Relaxed structures: Fm-3m Ag(100) on Cmc21 Mg2PN3(100)

10 cells of Ag(100) on 3 of Mg2PN3(100), with [011] along [010]; the film is strained by −2.4% and −2.6% in the plane and +3.4% along its normal. The learned potential PET-MAD placed the film on the substrate, for up to three pairs of terminations. DFT then relaxed up to 6 Å on each side of the interface, with the rest of the substrate held and the rest of the film rigid, and the same atoms of each slab alone.

The interface (Ag60Mg48N72P24), relaxed in r2SCAN+rVV10:
204
Lattice="0 5.6369 0 -14.0598 0 0 0 0 44.8" pbc="T T F"
Mg -11.679 1.897 7.117
Mg -6.992 1.897 7.117
Mg -2.306 1.897 7.117
Mg -14.022 3.744 7.118
Mg -9.336 3.744 7.118
Mg -4.649 3.744 7.118
N -9.588 1.73 7.221
N -4.902 1.73 7.221
N -0.215 1.73 7.221
N -11.931 3.909 7.222
N -7.245 3.909 7.222
N -2.558 3.909 7.222
N -12.289 0.615 8.612
N -7.603 0.615 8.612
N -2.916 0.615 8.612
P -13.956 0.933 8.588
P -9.27 0.933 8.588
P -4.583 0.933 8.588
P -11.613 4.706 8.589
P -6.926 4.706 8.589
P -2.24 4.706 8.589
N -9.947 5.025 8.612
N -5.26 5.025 8.612
N -0.573 5.025 8.612
N -9.604 1.713 9.977
N -4.918 1.713 9.977
N -0.231 1.713 9.977
N -11.948 3.925 9.977
N -7.262 3.925 9.977
N -2.575 3.925 9.977
Mg -11.725 1.876 10.206
Mg -7.039 1.876 10.206
Mg -2.352 1.876 10.206
Mg -9.382 3.761 10.204
Mg -4.696 3.761 10.204
Mg -0.009 3.761 10.204
Mg -9.38 0.936 11.879
Mg -4.694 0.936 11.879
Mg -0.007 0.936 11.879
Mg -11.724 4.701 11.879
Mg -7.037 4.701 11.879
Mg -2.35 4.701 11.879
N -11.953 1.11 12.101
N -7.266 1.11 12.101
N -2.58 1.11 12.101
N -9.61 4.527 12.101
N -4.923 4.527 12.101
N -0.237 4.527 12.101
P -11.616 1.905 13.464
P -6.929 1.905 13.464
P -2.243 1.905 13.464
N -9.953 2.199 13.464
N -5.267 2.199 13.464
N -0.58 2.199 13.464
N -12.296 3.438 13.464
N -7.61 3.438 13.464
N -2.923 3.438 13.464
P -13.959 3.732 13.464
P -9.273 3.732 13.464
P -4.586 3.732 13.464
N -11.953 1.11 14.827
N -7.266 1.11 14.827
N -2.58 1.11 14.827
N -9.61 4.527 14.827
N -4.923 4.527 14.827
N -0.237 4.527 14.827
Mg -9.38 0.936 15.05
Mg -4.694 0.936 15.05
Mg -0.007 0.936 15.05
Mg -11.724 4.701 15.05
Mg -7.037 4.701 15.05
Mg -2.35 4.701 15.05
Mg -11.724 1.882 16.729
Mg -7.037 1.882 16.729
Mg -2.35 1.882 16.729
Mg -9.38 3.755 16.729
Mg -4.694 3.755 16.729
Mg -0.007 3.755 16.729
N -9.61 1.709 16.951
N -4.923 1.709 16.951
N -0.237 1.709 16.951
N -11.953 3.928 16.951
N -7.266 3.928 16.951
N -2.58 3.928 16.951
N -12.296 0.62 18.314
N -7.61 0.62 18.314
N -2.923 0.62 18.314
P -13.959 0.913 18.314
P -9.273 0.913 18.314
P -4.586 0.913 18.314
P -11.616 4.724 18.314
P -6.929 4.724 18.314
P -2.243 4.724 18.314
N -9.953 5.017 18.314
N -5.267 5.017 18.314
N -0.58 5.017 18.314
N -9.61 1.709 19.677
N -4.923 1.709 19.677
N -0.237 1.709 19.677
N -11.953 3.928 19.677
N -7.266 3.928 19.677
N -2.58 3.928 19.677
Mg -11.731 1.881 19.903
Mg -7.054 1.879 19.904
Mg -2.34 1.883 19.896
Mg -9.4 3.758 19.907
Mg -4.695 3.753 19.893
Mg 0.001 3.754 19.899
Mg -4.628 0.929 21.548
Mg -9.434 0.933 21.594
Mg -0.038 0.955 21.608
Mg -11.798 4.691 21.619
Mg -7.018 4.714 21.556
Mg -2.31 4.691 21.572
N -11.95 1.149 21.829
N -7.326 1.092 21.794
N -2.522 1.097 21.809
N -9.666 4.513 21.815
N -0.179 4.504 21.829
N -4.924 4.554 21.776
P -6.909 1.901 23.124
N -5.26 2.203 23.059
N -7.596 3.43 23.117
N -2.929 3.443 23.113
P -4.59 3.735 23.132
P -11.617 1.907 23.226
P -2.27 1.908 23.203
N -9.949 2.211 23.235
N -0.595 2.188 23.238
P -13.986 3.729 23.245
P -9.249 3.738 23.166
N -12.309 3.442 23.295
N -11.96 1.029 24.54
N -7.146 1.1 24.521
N -2.717 1.122 24.54
N -4.918 4.513 24.513
N -9.48 4.594 24.53
N -0.385 4.569 24.543
Mg -14.03 0.906 24.744
Mg -4.816 0.926 24.659
Mg -9.246 0.984 24.747
Mg -7.047 4.675 24.693
Mg -2.474 4.736 24.687
Mg -11.552 4.688 24.767
Ag -11.844 1.466 26.898
Ag -0.574 4.173 26.911
Ag -6.316 1.424 27.049
Ag -3.346 1.471 27.013
Ag -9.09 4.217 26.951
Ag -3.465 4.253 27.219
Ag -0.583 1.401 27.336
Ag -6.253 4.211 27.268
Ag -9.096 1.439 27.382
Ag -11.881 4.236 27.386
Ag -4.843 0.055 29.213
Ag -4.833 2.795 29.232
Ag -2.03 2.852 29.239
Ag -2.041 5.63 29.236
Ag -13.29 0.005 29.297
Ag -10.478 0.017 29.303
Ag -13.286 2.815 29.297
Ag -10.477 2.834 29.317
Ag -7.653 2.842 29.284
Ag -7.658 5.625 29.261
Ag -11.882 1.418 31.402
Ag -9.053 1.418 31.392
Ag -6.248 1.417 31.377
Ag -3.438 1.42 31.37
Ag -0.647 1.416 31.385
Ag -11.883 4.238 31.404
Ag -9.058 4.24 31.396
Ag -6.234 4.24 31.371
Ag -3.452 4.241 31.365
Ag -0.642 4.236 31.386
Ag -13.284 0.01 33.511
Ag -10.472 0.01 33.511
Ag -7.66 0.01 33.511
Ag -4.848 0.01 33.511
Ag -2.036 0.01 33.511
Ag -13.284 2.828 33.511
Ag -10.472 2.828 33.511
Ag -7.66 2.828 33.511
Ag -4.848 2.828 33.511
Ag -2.036 2.828 33.511
Ag -11.883 1.415 35.626
Ag -9.071 1.415 35.626
Ag -6.259 1.415 35.626
Ag -3.447 1.415 35.626
Ag -0.635 1.415 35.626
Ag -11.883 4.233 35.626
Ag -9.071 4.233 35.626
Ag -6.259 4.233 35.626
Ag -3.447 4.233 35.626
Ag -0.635 4.233 35.626
Ag -13.29 0.007 37.708
Ag -10.478 0.007 37.708
Ag -7.666 0.007 37.708
Ag -4.854 0.007 37.708
Ag -2.042 0.007 37.708
Ag -13.29 2.825 37.708
Ag -10.478 2.825 37.708
Ag -7.666 2.825 37.708
Ag -4.854 2.825 37.708
Ag -2.042 2.825 37.708

The strained slab of Fm-3m Ag(100) alone (Ag60), relaxed in r2SCAN+rVV10:
60
Lattice="0 5.6369 0 -14.0598 0 0 0 0 24" pbc="T T F"
Ag -11.884 1.415 6.749
Ag -9.072 1.415 6.749
Ag -6.26 1.415 6.749
Ag -3.448 1.415 6.749
Ag -0.636 1.415 6.749
Ag -11.884 4.233 6.749
Ag -9.072 4.233 6.749
Ag -6.26 4.233 6.749
Ag -3.448 4.233 6.749
Ag -0.636 4.233 6.749
Ag -13.289 0.004 8.831
Ag -10.477 0.004 8.831
Ag -7.665 0.004 8.831
Ag -4.853 0.004 8.831
Ag -2.041 0.004 8.831
Ag -13.289 2.823 8.831
Ag -10.477 2.823 8.831
Ag -7.665 2.823 8.831
Ag -4.853 2.823 8.831
Ag -2.041 2.823 8.831
Ag -11.882 1.414 10.945
Ag -9.07 1.414 10.945
Ag -6.258 1.414 10.945
Ag -3.446 1.414 10.945
Ag -0.634 1.414 10.945
Ag -11.882 4.233 10.945
Ag -9.07 4.233 10.945
Ag -6.258 4.233 10.945
Ag -3.446 4.233 10.945
Ag -0.634 4.233 10.945
Ag -13.287 0.005 13.054
Ag -10.475 0.005 13.054
Ag -7.663 0.005 13.054
Ag -4.851 0.005 13.054
Ag -2.039 0.005 13.054
Ag -13.287 2.824 13.054
Ag -10.475 2.824 13.054
Ag -7.663 2.824 13.054
Ag -4.851 2.824 13.054
Ag -2.039 2.824 13.054
Ag -11.886 1.41 15.169
Ag -9.074 1.41 15.169
Ag -6.262 1.41 15.169
Ag -3.45 1.41 15.169
Ag -0.638 1.41 15.169
Ag -11.886 4.229 15.169
Ag -9.074 4.229 15.169
Ag -6.262 4.229 15.169
Ag -3.45 4.229 15.169
Ag -0.638 4.229 15.169
Ag -13.293 0.003 17.251
Ag -10.481 0.003 17.251
Ag -7.669 0.003 17.251
Ag -4.857 0.003 17.251
Ag -2.045 0.003 17.251
Ag -13.293 2.821 17.251
Ag -10.481 2.821 17.251
Ag -7.669 2.821 17.251
Ag -4.857 2.821 17.251
Ag -2.045 2.821 17.251
